Relaxed surfaces of InAuZn3Pd3 (R3m)

Miller indices refer to the conventional cell with roughly a = 4.4 Å, c = 21.6 Å. A slab's termination, or an adsorbate's site, needn't be the most stable one. Unless it was free, the lattice is the bulk crystal's, which may come from another functional.

A (01-18) slab (4 Au, 4 In, 12 Pd and 12 Zn atoms), relaxed in RPBE with the first 16 atoms held:
32
Lattice="4.4988 0 0 0 12.7732 0 0 0 21.2972" pbc="T T F"
Pd 2.249 1.704 9.449
Pd 2.249 4.889 9.436
Zn 0 3.358 9.529
In 0 6.512 9.474
Zn 0 9.716 9.489
Zn 0 0.18 9.55
Pd 2.249 8.195 9.594
Au 2.249 11.379 9.582
Pd 0 1.72 11.703
In 2.249 3.343 11.741
Pd 0 11.308 11.715
Zn 2.249 0.189 11.795
Zn 2.249 6.547 11.755
Au 0 8.21 11.848
Zn 2.249 9.784 11.817
Pd 0 5.026 11.861
In 2.249 9.752 6.882
Zn 2.249 0.155 7.207
Zn 2.249 3.33 7.238
Zn 2.249 6.519 7.24
Au 0 1.73 7.276
Pd 0 4.809 7.34
Pd 0 8.171 7.32
Pd 0 11.406 7.425
Pd 2.249 1.755 13.944
Pd 2.249 8.148 13.868
Pd 2.249 11.322 13.893
Zn 0 3.355 14.056
Au 2.249 5.062 14.106
Zn 0 6.628 14.15
Zn 0 9.777 14.075
In 0 0.145 14.311

A (01-18) slab (4 Au, 4 In, 12 Pd and 12 Zn atoms), relaxed in RPBE with the first 16 atoms held:
32
Lattice="4.4988 0 0 0 12.7732 0 0 0 21.2972" pbc="T T F"
In 2.249 9.752 5.632
Zn 2.249 0.155 5.957
Au 0 1.73 6.026
Zn 2.249 3.33 5.988
Zn 2.249 6.519 5.99
Pd 0 4.809 6.09
Pd 0 8.171 6.07
Pd 0 11.406 6.175
Pd 2.249 1.704 8.199
Pd 2.249 4.889 8.186
In 0 6.512 8.224
Zn 0 9.716 8.239
Zn 0 0.18 8.3
Zn 0 3.358 8.279
Pd 2.249 8.195 8.344
Au 2.249 11.379 8.332
Pd 0 1.67 10.449
In 2.249 3.319 10.486
Pd 0 4.969 10.473
Zn 2.249 6.516 10.47
Au 0 8.201 10.531
Zn 2.249 9.8 10.514
Pd 0 11.353 10.457
Zn 2.249 0.161 10.555
Pd 2.249 8.143 12.549
Pd 2.249 11.294 12.635
Pd 2.249 1.745 12.698
Zn 0 3.359 12.769
Au 2.249 5.052 12.829
Zn 0 6.601 12.812
Zn 0 9.755 12.778
In 0 0.128 13.067

A (01-18) slab (4 Au, 4 In, 12 Pd and 12 Zn atoms), relaxed in RPBE with the first 16 atoms held:
32
Lattice="4.4988 0 0 0 12.7732 0 0 0 21.2972" pbc="T T F"
In 0 0.145 5.736
Au 2.249 5.062 5.941
Zn 0 6.628 5.898
Zn 0 3.355 5.991
Zn 0 9.777 5.972
Pd 2.249 1.755 6.104
Pd 2.249 8.148 6.179
Pd 2.249 11.322 6.154
Pd 0 5.026 8.186
Au 0 8.21 8.199
Zn 2.249 9.784 8.23
Zn 2.249 0.189 8.252
Pd 0 1.72 8.344
In 2.249 3.343 8.306
Zn 2.249 6.547 8.292
Pd 0 11.308 8.332
Pd 2.249 8.283 10.43
Zn 0 0.161 10.466
Pd 2.249 1.667 10.494
Zn 0 3.322 10.484
Pd 2.249 4.92 10.522
Au 2.249 11.332 10.462
In 0 6.568 10.556
Zn 0 9.764 10.575
Pd 0 4.813 12.636
Pd 0 11.437 12.64
Au 0 1.732 12.73
Zn 2.249 3.333 12.715
Pd 0 8.193 12.73
Zn 2.249 0.176 12.804
Zn 2.249 6.532 12.759
In 2.249 9.771 13.19

A (01-18) slab with H added as an adsorbate (8 Au, 1 H, 8 In, 24 Pd and 24 Zn atoms), relaxed in RPBE with the first 32 atoms held:
65
Lattice="8.9977 0 0 0 12.7732 0 0 0 21.2972" pbc="T T F"
In 2.249 9.752 5.632
In 6.748 9.752 5.632
Zn 2.249 0.155 5.957
Zn 6.748 0.155 5.957
Au 0 1.73 6.026
Au 4.499 1.73 6.026
Zn 2.249 3.33 5.988
Zn 6.748 3.33 5.988
Zn 2.249 6.519 5.99
Zn 6.748 6.519 5.99
Pd 0 4.809 6.09
Pd 4.499 4.809 6.09
Pd 0 8.171 6.07
Pd 4.499 8.171 6.07
Pd 0 11.406 6.175
Pd 4.499 11.406 6.175
Pd 2.249 1.704 8.199
Pd 6.748 1.704 8.199
Pd 2.249 4.889 8.186
Pd 6.748 4.889 8.186
In 0 6.512 8.224
In 4.499 6.512 8.224
Zn 0 9.716 8.239
Zn 4.499 9.716 8.239
Zn 0 0.18 8.3
Zn 4.499 0.18 8.3
Zn 0 3.358 8.279
Zn 4.499 3.358 8.279
Pd 2.249 8.195 8.344
Pd 6.748 8.195 8.344
Au 2.249 11.379 8.332
Au 6.748 11.379 8.332
Pd 0.002 1.663 10.439
Pd 4.481 1.656 10.443
Pd -0.001 4.938 10.439
Pd 4.48 4.951 10.444
Pd 4.496 11.345 10.437
In 2.244 3.31 10.51
In 6.737 3.308 10.487
Zn 6.742 6.509 10.482
Zn 2.241 6.562 10.517
Au 0.001 8.22 10.538
Au 4.488 8.229 10.538
Zn 2.245 9.813 10.523
Zn 6.743 9.805 10.53
Pd 0 11.348 10.452
Zn 2.242 0.111 10.596
Zn 6.743 0.169 10.563
Pd 6.727 8.133 12.554
Pd 2.237 1.693 12.694
Pd 6.737 1.757 12.705
Pd 2.195 8.238 12.653
Pd 6.728 11.308 12.655
Zn 0.002 3.361 12.784
Zn 4.474 3.368 12.783
Au 6.744 5.019 12.827
Au 2.236 5.105 12.821
Zn 4.498 6.582 12.778
Zn 8.967 6.583 12.787
Zn 4.561 9.757 12.816
Zn 8.905 9.763 12.797
Pd 2.213 11.21 12.759
In 4.486 0.118 13.058
In 8.978 0.124 13.072
H 2.707 9.694 13.634

A (01-18) slab with H added as an adsorbate (8 Au, 1 H, 8 In, 24 Pd and 24 Zn atoms), relaxed in RPBE with the first 32 atoms held:
65
Lattice="8.9977 0 0 0 12.7732 0 0 0 21.2972" pbc="T T F"
In 0 0.145 5.736
In 4.499 0.145 5.736
Au 2.249 5.062 5.941
Au 6.748 5.062 5.941
Zn 0 6.628 5.898
Zn 4.499 6.628 5.898
Zn 0 3.355 5.991
Zn 4.499 3.355 5.991
Zn 0 9.777 5.972
Zn 4.499 9.777 5.972
Pd 2.249 1.755 6.104
Pd 6.748 1.755 6.104
Pd 2.249 8.148 6.179
Pd 6.748 8.148 6.179
Pd 2.249 11.322 6.154
Pd 6.748 11.322 6.154
Pd 0 5.026 8.186
Pd 4.499 5.026 8.186
Au 0 8.21 8.199
Au 4.499 8.21 8.199
Zn 2.249 9.784 8.23
Zn 6.748 9.784 8.23
Zn 2.249 0.189 8.252
Zn 6.748 0.189 8.252
Pd 0 1.72 8.344
Pd 4.499 1.72 8.344
In 2.249 3.343 8.306
In 6.748 3.343 8.306
Zn 2.249 6.547 8.292
Zn 6.748 6.547 8.292
Pd 0 11.308 8.332
Pd 4.499 11.308 8.332
Pd 2.233 8.28 10.405
Pd 6.765 8.287 10.399
Zn 0.003 0.185 10.504
Zn 4.503 0.158 10.477
Pd 2.246 1.666 10.503
Pd 6.761 1.668 10.509
Zn 0.008 3.295 10.481
Zn 4.489 3.32 10.506
Pd 2.248 4.924 10.518
Pd 6.763 4.909 10.533
Au 2.249 11.334 10.456
Au 6.753 11.335 10.456
In 0.001 6.545 10.615
In 4.507 6.578 10.556
Zn 0.002 9.786 10.598
Zn 4.499 9.763 10.571
Pd 4.492 4.861 12.642
Pd 4.501 11.415 12.645
Zn 6.652 3.308 12.7
Zn 2.303 3.355 12.707
Pd 8.944 4.684 12.692
Pd 0.004 8.228 12.743
Pd 4.499 8.216 12.728
Pd 8.989 11.48 12.676
Zn 2.247 0.149 12.812
Zn 6.711 0.159 12.827
Au 4.463 1.699 12.76
Zn 2.261 6.583 12.764
Zn 6.74 6.575 12.772
Au 8.947 1.662 12.879
In 2.243 9.783 13.209
In 6.751 9.774 13.208
H 0.486 3.273 13.686

A (01-18) slab with H added as an adsorbate (8 Au, 1 H, 8 In, 24 Pd and 24 Zn atoms), relaxed in RPBE with the first 32 atoms held:
65
Lattice="8.9977 0 0 0 12.7732 0 0 0 21.2972" pbc="T T F"
In 0 0.145 5.736
In 4.499 0.145 5.736
Au 2.249 5.062 5.941
Au 6.748 5.062 5.941
Zn 0 6.628 5.898
Zn 4.499 6.628 5.898
Zn 0 3.355 5.991
Zn 4.499 3.355 5.991
Zn 0 9.777 5.972
Zn 4.499 9.777 5.972
Pd 2.249 1.755 6.104
Pd 6.748 1.755 6.104
Pd 2.249 8.148 6.179
Pd 6.748 8.148 6.179
Pd 2.249 11.322 6.154
Pd 6.748 11.322 6.154
Pd 0 5.026 8.186
Pd 4.499 5.026 8.186
Au 0 8.21 8.199
Au 4.499 8.21 8.199
Zn 2.249 9.784 8.23
Zn 6.748 9.784 8.23
Zn 2.249 0.189 8.252
Zn 6.748 0.189 8.252
Pd 0 1.72 8.344
Pd 4.499 1.72 8.344
In 2.249 3.343 8.306
In 6.748 3.343 8.306
Zn 2.249 6.547 8.292
Zn 6.748 6.547 8.292
Pd 0 11.308 8.332
Pd 4.499 11.308 8.332
Pd 2.279 8.274 10.405
Pd 6.781 8.269 10.43
Zn 0.018 0.151 10.48
Zn 4.514 0.15 10.468
Pd 6.77 1.646 10.48
Pd 2.253 1.651 10.483
Zn 4.516 3.314 10.489
Zn 0.016 3.355 10.528
Pd 2.274 4.942 10.505
Pd 6.782 4.943 10.518
In 0.03 6.576 10.539
Au 2.258 11.318 10.466
Au 6.78 11.322 10.466
In 4.52 6.569 10.57
Zn 0.024 9.723 10.634
Zn 4.526 9.769 10.585
Pd 4.519 4.792 12.636
Pd 4.536 11.437 12.644
Au 4.533 1.718 12.729
Au 0.031 1.755 12.73
Zn 2.268 3.334 12.685
Zn 6.783 3.324 12.689
Pd 8.993 4.933 12.725
Pd 4.521 8.202 12.75
Pd 0.039 11.414 12.656
Zn 2.283 0.169 12.812
Zn 6.789 0.165 12.813
Zn 2.372 6.522 12.817
Zn 6.688 6.535 12.785
Pd 0.006 8.03 12.857
In 2.262 9.744 13.178
In 6.792 9.752 13.186
H 0.528 6.465 13.629

A (01-18) slab with CO added as an adsorbate (8 Au, 1 C, 8 In, 1 O, 24 Pd and 24 Zn atoms), relaxed in RPBE with the first 32 atoms held:
66
Lattice="8.9977 0 0 0 12.7732 0 0 0 21.2972" pbc="T T F"
In 0 0.145 5.736
In 4.499 0.145 5.736
Au 2.249 5.062 5.941
Au 6.748 5.062 5.941
Zn 0 6.628 5.898
Zn 4.499 6.628 5.898
Zn 0 3.355 5.991
Zn 4.499 3.355 5.991
Zn 0 9.777 5.972
Zn 4.499 9.777 5.972
Pd 2.249 1.755 6.104
Pd 6.748 1.755 6.104
Pd 2.249 8.148 6.179
Pd 6.748 8.148 6.179
Pd 2.249 11.322 6.154
Pd 6.748 11.322 6.154
Pd 0 5.026 8.186
Pd 4.499 5.026 8.186
Au 0 8.21 8.199
Au 4.499 8.21 8.199
Zn 2.249 9.784 8.23
Zn 6.748 9.784 8.23
Zn 2.249 0.189 8.252
Zn 6.748 0.189 8.252
Pd 0 1.72 8.344
Pd 4.499 1.72 8.344
In 2.249 3.343 8.306
In 6.748 3.343 8.306
Zn 2.249 6.547 8.292
Zn 6.748 6.547 8.292
Pd 0 11.308 8.332
Pd 4.499 11.308 8.332
Pd 2.236 8.29 10.407
Pd 6.762 8.29 10.407
Zn 0 0.127 10.455
Zn 4.499 0.167 10.476
Pd 2.229 1.637 10.478
Pd 6.768 1.637 10.478
Zn 0 3.342 10.513
Zn 4.499 3.291 10.496
Au 2.261 11.33 10.461
Au 6.737 11.33 10.461
Pd 2.226 4.908 10.559
Pd 6.771 4.908 10.559
In 0 6.538 10.606
In 4.499 6.567 10.566
Zn 0 9.784 10.556
Zn 4.499 9.761 10.572
Pd 4.499 4.78 12.62
Pd 4.499 11.431 12.645
Au 0 1.655 12.691
Zn 2.279 3.268 12.676
Zn 6.719 3.268 12.676
Zn 2.3 6.617 12.708
Zn 6.698 6.617 12.708
Pd 4.499 8.235 12.737
Pd 0 8.271 12.696
Pd 0 11.425 12.659
Zn 2.255 0.146 12.826
Zn 6.743 0.146 12.826
Au 4.499 1.69 12.778
Pd 0 4.749 12.864
In 2.255 9.79 13.223
In 6.743 9.79 13.223
C 0 4.939 14.802
O 0 4.993 15.955

A (01-18) slab with CO added as an adsorbate (8 Au, 1 C, 8 In, 1 O, 24 Pd and 24 Zn atoms), relaxed in RPBE with the first 32 atoms held:
66
Lattice="8.9977 0 0 0 12.7732 0 0 0 21.2972" pbc="T T F"
In 2.249 9.752 5.632
In 6.748 9.752 5.632
Zn 2.249 0.155 5.957
Zn 6.748 0.155 5.957
Au 0 1.73 6.026
Au 4.499 1.73 6.026
Zn 2.249 3.33 5.988
Zn 6.748 3.33 5.988
Zn 2.249 6.519 5.99
Zn 6.748 6.519 5.99
Pd 0 4.809 6.09
Pd 4.499 4.809 6.09
Pd 0 8.171 6.07
Pd 4.499 8.171 6.07
Pd 0 11.406 6.175
Pd 4.499 11.406 6.175
Pd 2.249 1.704 8.199
Pd 6.748 1.704 8.199
Pd 2.249 4.889 8.186
Pd 6.748 4.889 8.186
In 0 6.512 8.224
In 4.499 6.512 8.224
Zn 0 9.716 8.239
Zn 4.499 9.716 8.239
Zn 0 0.18 8.3
Zn 4.499 0.18 8.3
Zn 0 3.358 8.279
Zn 4.499 3.358 8.279
Pd 2.249 8.195 8.344
Pd 6.748 8.195 8.344
Au 2.249 11.379 8.332
Au 6.748 11.379 8.332
Pd 4.505 1.673 10.439
Pd 8.991 1.673 10.439
Pd 0.019 4.93 10.432
Pd 4.48 4.93 10.432
Pd 0.011 11.371 10.44
Pd 4.487 11.371 10.44
Zn 2.249 0.178 10.548
Zn 6.748 0.174 10.545
In 2.249 3.298 10.485
In 6.748 3.323 10.489
Zn 6.748 6.496 10.483
Zn 6.748 9.807 10.522
Zn 2.249 6.555 10.551
Au 0.043 8.202 10.568
Au 4.456 8.202 10.568
Zn 2.249 9.781 10.556
Pd 6.748 8.136 12.518
Pd 6.748 11.348 12.638
Pd 2.249 11.353 12.622
Pd 2.249 1.741 12.708
Pd 6.748 1.754 12.699
Zn 4.526 6.508 12.735
Zn 8.971 6.508 12.735
Zn 4.554 9.827 12.723
Zn 8.943 9.827 12.723
Zn 0.001 3.347 12.809
Zn 4.497 3.347 12.809
Au 2.249 4.974 12.817
Au 6.748 4.983 12.866
Pd 2.249 8.163 12.863
In 4.503 0.158 13.096
In 8.994 0.158 13.096
C 2.249 8.372 14.789
O 2.249 8.457 15.94

A (01-18) slab with CO added as an adsorbate (8 Au, 1 C, 8 In, 1 O, 24 Pd and 24 Zn atoms), relaxed in RPBE with the first 32 atoms held:
66
Lattice="8.9977 0 0 0 12.7732 0 0 0 21.2972" pbc="T T F"
In 2.249 9.752 5.632
In 6.748 9.752 5.632
Zn 2.249 0.155 5.957
Zn 6.748 0.155 5.957
Au 0 1.73 6.026
Au 4.499 1.73 6.026
Zn 2.249 3.33 5.988
Zn 6.748 3.33 5.988
Zn 2.249 6.519 5.99
Zn 6.748 6.519 5.99
Pd 0 4.809 6.09
Pd 4.499 4.809 6.09
Pd 0 8.171 6.07
Pd 4.499 8.171 6.07
Pd 0 11.406 6.175
Pd 4.499 11.406 6.175
Pd 2.249 1.704 8.199
Pd 6.748 1.704 8.199
Pd 2.249 4.889 8.186
Pd 6.748 4.889 8.186
In 0 6.512 8.224
In 4.499 6.512 8.224
Zn 0 9.716 8.239
Zn 4.499 9.716 8.239
Zn 0 0.18 8.3
Zn 4.499 0.18 8.3
Zn 0 3.358 8.279
Zn 4.499 3.358 8.279
Pd 2.249 8.195 8.344
Pd 6.748 8.195 8.344
Au 2.249 11.379 8.332
Au 6.748 11.379 8.332
Pd 0.021 1.667 10.442
Pd 4.478 1.667 10.442
Pd 0.01 4.941 10.442
Pd 4.489 4.941 10.442
Zn 6.748 0.192 10.532
In 2.249 3.321 10.51
In 6.748 3.304 10.481
Zn 2.249 6.546 10.533
Zn 6.748 6.498 10.461
Au 0.037 8.205 10.543
Au 4.462 8.205 10.543
Zn 2.249 9.82 10.519
Zn 6.748 9.805 10.528
Pd 0.024 11.361 10.452
Pd 4.475 11.361 10.452
Zn 2.249 0.115 10.62
Pd 6.748 8.076 12.532
Pd 6.748 11.403 12.634
Pd 2.249 1.727 12.708
Pd 6.748 1.759 12.706
Pd 2.249 8.274 12.744
Zn 4.695 9.789 12.713
Zn 8.802 9.789 12.713
Zn 0.011 3.365 12.788
Zn 4.488 3.365 12.788
Au 6.748 4.997 12.825
Zn 4.508 6.556 12.785
Zn 8.989 6.556 12.785
Au 2.249 5.096 12.851
Pd 2.249 11.118 12.869
In 0.021 0.14 13.073
In 4.478 0.14 13.073
C 2.249 9.596 14.328
O 2.249 9.571 15.501

A (11-20) slab with H added as an adsorbate (4 Au, 1 H, 4 In, 12 Pd and 12 Zn atoms), relaxed in RPBE with the first 16 atoms held:
33
Lattice="7.7922 0 0 2.5974 7.4303 0 0 0 21.0883" pbc="T T F"
In 2.598 7.372 5.595
Zn 2.623 1.832 5.877
Au 7.821 2.843 5.9
Zn 5.2 3.747 5.888
Pd 5.226 1.033 6.02
Zn 7.784 5.574 5.966
Pd 5.181 6.418 6.016
Pd 2.61 4.572 6.081
Zn 6.51 1.848 8.137
Zn 9.042 3.79 8.139
In 6.492 7.409 8.149
Pd 1.286 1.013 8.224
Au 3.887 2.898 8.236
Zn 3.888 5.65 8.176
Pd 9.127 6.499 8.157
Pd 6.44 4.598 8.255
Pd 5.194 1.06 10.326
Au 7.762 2.9 10.342
Pd 2.551 4.588 10.332
Zn 7.821 5.693 10.431
Pd 5.224 6.499 10.428
In 2.588 7.401 10.403
Zn 2.575 1.819 10.471
Zn 5.144 3.798 10.465
Pd 6.579 4.617 12.482
Pd 1.231 0.923 12.631
Zn 3.938 5.488 12.58
Zn 6.462 1.928 12.667
Au 3.863 2.791 12.684
Zn 1.316 3.754 12.665
Pd 9.19 6.488 12.67
In 6.506 7.371 12.958
H 7.521 0.394 13.507

A (11-20) slab with H added as an adsorbate (4 Au, 1 H, 4 In, 12 Pd and 12 Zn atoms), relaxed in RPBE with the first 16 atoms held:
33
Lattice="7.7922 0 0 2.5974 7.4303 0 0 0 21.0883" pbc="T T F"
In 2.598 7.372 5.595
Zn 2.623 1.832 5.877
Au 7.821 2.843 5.9
Zn 5.2 3.747 5.888
Pd 5.226 1.033 6.02
Zn 7.784 5.574 5.966
Pd 5.181 6.418 6.016
Pd 2.61 4.572 6.081
Zn 6.51 1.848 8.137
Zn 9.042 3.79 8.139
In 6.492 7.409 8.149
Pd 1.286 1.013 8.224
Au 3.887 2.898 8.236
Zn 3.888 5.65 8.176
Pd 9.127 6.499 8.157
Pd 6.44 4.598 8.255
Pd 2.531 4.613 10.311
Pd 5.138 1.048 10.368
Au 7.774 2.918 10.351
Zn 7.758 5.676 10.375
Pd 5.21 6.55 10.429
In 10.331 7.415 10.438
Zn 2.58 1.897 10.454
Zn 5.163 3.852 10.464
Pd 1.198 1.095 12.549
Pd 6.503 4.754 12.571
Zn 3.822 5.705 12.605
Pd 8.933 6.487 12.629
Zn 6.449 1.949 12.671
Au 3.934 3.029 12.708
Zn 1.318 3.766 12.667
In 3.789 0.157 12.917
H 8.034 5.161 13.498

A (11-20) slab with H added as an adsorbate (4 Au, 1 H, 4 In, 12 Pd and 12 Zn atoms), relaxed in RPBE with the first 16 atoms held:
33
Lattice="7.7922 0 0 2.5974 7.4303 0 0 0 21.0883" pbc="T T F"
In 2.598 7.372 5.595
Zn 2.623 1.832 5.877
Au 7.821 2.843 5.9
Zn 5.2 3.747 5.888
Pd 5.226 1.033 6.02
Zn 7.784 5.574 5.966
Pd 5.181 6.418 6.016
Pd 2.61 4.572 6.081
Zn 6.51 1.848 8.137
Zn 9.042 3.79 8.139
In 6.492 7.409 8.149
Pd 1.286 1.013 8.224
Au 3.887 2.898 8.236
Zn 3.888 5.65 8.176
Pd 9.127 6.499 8.157
Pd 6.44 4.598 8.255
Pd 5.167 1.075 10.341
Pd 2.539 4.626 10.307
In 7.767 0.008 10.407
Au 7.755 2.942 10.363
Zn 7.8 5.721 10.434
Pd 5.197 6.514 10.41
Zn 2.561 1.852 10.461
Zn 5.118 3.827 10.468
Pd 6.509 4.703 12.483
Pd 1.155 1.086 12.631
Zn 3.886 5.579 12.6
Zn 6.386 1.999 12.653
Au 3.779 2.885 12.692
Zn 9.043 3.878 12.677
Pd 9.133 6.596 12.68
In 3.847 0.034 12.943
H 2.822 7.209 13.495

A (11-20) slab with CO added as an adsorbate (4 Au, 1 C, 4 In, 1 O, 12 Pd and 12 Zn atoms), relaxed in RPBE with the first 16 atoms held:
34
Lattice="7.7922 0 0 2.5974 7.4303 0 0 0 21.0883" pbc="T T F"
In 2.598 7.372 5.595
Zn 2.623 1.832 5.877
Au 7.821 2.843 5.9
Zn 5.2 3.747 5.888
Pd 5.226 1.033 6.02
Zn 7.784 5.574 5.966
Pd 5.181 6.418 6.016
Pd 2.61 4.572 6.081
Zn 6.51 1.848 8.137
Zn 9.042 3.79 8.139
In 6.492 7.409 8.149
Pd 1.286 1.013 8.224
Au 3.887 2.898 8.236
Zn 3.888 5.65 8.176
Pd 9.127 6.499 8.157
Pd 6.44 4.598 8.255
Au 7.803 2.843 10.312
Pd 2.559 4.549 10.341
Pd 5.245 0.916 10.385
Zn 2.659 1.795 10.427
Zn 5.168 3.721 10.432
Zn 7.859 5.616 10.448
Pd 5.271 6.444 10.421
In 2.623 7.327 10.468
Pd 1.419 0.962 12.543
Pd 6.555 4.482 12.467
Zn 6.6 1.802 12.645
Zn 1.37 3.605 12.637
Zn 4.006 5.405 12.552
Au 3.998 2.714 12.707
Pd 9.243 6.274 12.855
In 6.568 7.274 12.9
C 9.56 6.306 14.768
O 9.704 6.324 15.914

A (11-20) slab with CO added as an adsorbate (4 Au, 1 C, 4 In, 1 O, 12 Pd and 12 Zn atoms), relaxed in RPBE with the first 16 atoms held:
34
Lattice="7.7922 0 0 2.5974 7.4303 0 0 0 21.0883" pbc="T T F"
In 2.598 7.372 5.595
Zn 2.623 1.832 5.877
Au 7.821 2.843 5.9
Zn 5.2 3.747 5.888
Pd 5.226 1.033 6.02
Zn 7.784 5.574 5.966
Pd 5.181 6.418 6.016
Pd 2.61 4.572 6.081
Zn 6.51 1.848 8.137
Zn 9.042 3.79 8.139
In 6.492 7.409 8.149
Pd 1.286 1.013 8.224
Au 3.887 2.898 8.236
Zn 3.888 5.65 8.176
Pd 9.127 6.499 8.157
Pd 6.44 4.598 8.255
Pd 2.55 4.603 10.332
Pd 5.181 1.026 10.351
Au 7.791 2.915 10.359
Zn 7.831 5.713 10.407
Pd 5.22 6.506 10.433
In 10.382 7.414 10.415
Zn 2.564 1.81 10.473
Zn 5.14 3.786 10.479
Pd 6.628 4.697 12.463
Zn 4 5.39 12.528
Zn 6.346 2.067 12.566
Au 3.709 2.745 12.721
Zn 9.076 3.81 12.705
Pd 1.174 0.859 12.776
Pd 9.241 6.58 12.798
In 6.51 7.383 13.025
C 0.017 0.024 14.275
O 0.021 0.018 15.448

A (11-20) slab (4 Au, 4 In, 12 Pd and 12 Zn atoms), relaxed in RPBE with the first 16 atoms held:
32
Lattice="7.7922 0 0 2.5974 7.4303 0 0 0 21.0883" pbc="T T F"
In 2.598 7.372 5.595
Zn 2.623 1.832 5.877
Au 7.821 2.843 5.9
Zn 5.2 3.747 5.888
Pd 5.226 1.033 6.02
Zn 7.784 5.574 5.966
Pd 5.181 6.418 6.016
Pd 2.61 4.572 6.081
Zn 6.51 1.848 8.137
Zn 9.042 3.79 8.139
In 6.492 7.409 8.149
Pd 1.286 1.013 8.224
Au 3.887 2.898 8.236
Zn 3.888 5.65 8.176
Pd 9.127 6.499 8.157
Pd 6.44 4.598 8.255
Au 7.784 2.891 10.344
Pd 2.54 4.594 10.321
Pd 5.188 1.022 10.35
Zn 2.618 1.846 10.436
Zn 5.146 3.797 10.443
Zn 7.783 5.651 10.404
Pd 5.236 6.504 10.436
In 2.597 7.403 10.438
Pd 6.511 4.57 12.498
Pd 1.342 1.041 12.558
Zn 3.885 5.555 12.592
Pd 9.077 6.407 12.577
Zn 6.522 1.826 12.683
Au 3.933 2.835 12.682
Zn 1.312 3.744 12.693
In 6.505 7.369 13.007
